Relaxed structures from a DFT study of a free-standing (001) film of 8 cation layers cut from tetragonal (P42/nmc) HfO2; indexed on a 3.6 × 3.6 × 5.2 Å cell, in-plane lattice relaxed, with areas as cut, bare

They can include metastable forms, forms that only their symmetry keeps from distorting, and reference structures, such as a clean host or a free molecule. Many lattices were held, and may come from another functional. Learned potentials proposed many of the starting structures, and made any amorphous part.

A film (16 Hf and 32 O atoms), relaxed in r2SCAN+rVV10 with the lattice free:
48
Lattice="5.0725 0.3384 0 0.3384 5.0728 0 0 0 34" pbc="T T F"
O 1.408 1.508 7.01
O 4.114 4.213 7.01
Hf 2.59 0.322 8.058
Hf 0.223 2.69 8.058
O 3.943 1.675 8.882
O 1.576 4.042 8.882
O 1.388 1.487 9.643
O 4.094 4.192 9.643
Hf 0.064 0.161 10.497
Hf 2.769 2.866 10.497
O 3.534 1.264 11.49
O 1.167 3.631 11.49
O 0.982 1.078 12.226
O 3.687 3.784 12.226
Hf 2.614 0.342 13.219
Hf 0.247 2.71 13.219
O 3.952 1.68 14.145
O 1.585 4.047 14.145
O 1.416 1.511 14.719
O 4.121 4.217 14.719
Hf 0.081 0.176 15.643
Hf 2.787 2.881 15.643
O 3.517 1.245 16.649
O 1.15 3.612 16.649
O 0.981 1.076 17.352
O 3.687 3.781 17.352
Hf 2.618 0.345 18.357
Hf 0.251 2.712 18.357
O 3.953 1.681 19.282
O 1.586 4.048 19.282
O 1.416 1.511 19.855
O 4.122 4.217 19.855
Hf 0.078 0.173 20.781
Hf 2.784 2.879 20.781
O 3.519 1.247 21.775
O 1.152 3.614 21.775
O 0.999 1.094 22.511
O 3.705 3.8 22.511
Hf 2.602 0.33 23.503
Hf 0.235 2.697 23.503
O 3.927 1.655 24.357
O 1.56 4.023 24.357
O 1.409 1.505 25.118
O 4.115 4.211 25.118
Hf 0.057 0.152 25.942
Hf 2.762 2.858 25.942
O 3.949 1.677 26.99
O 1.582 4.044 26.989
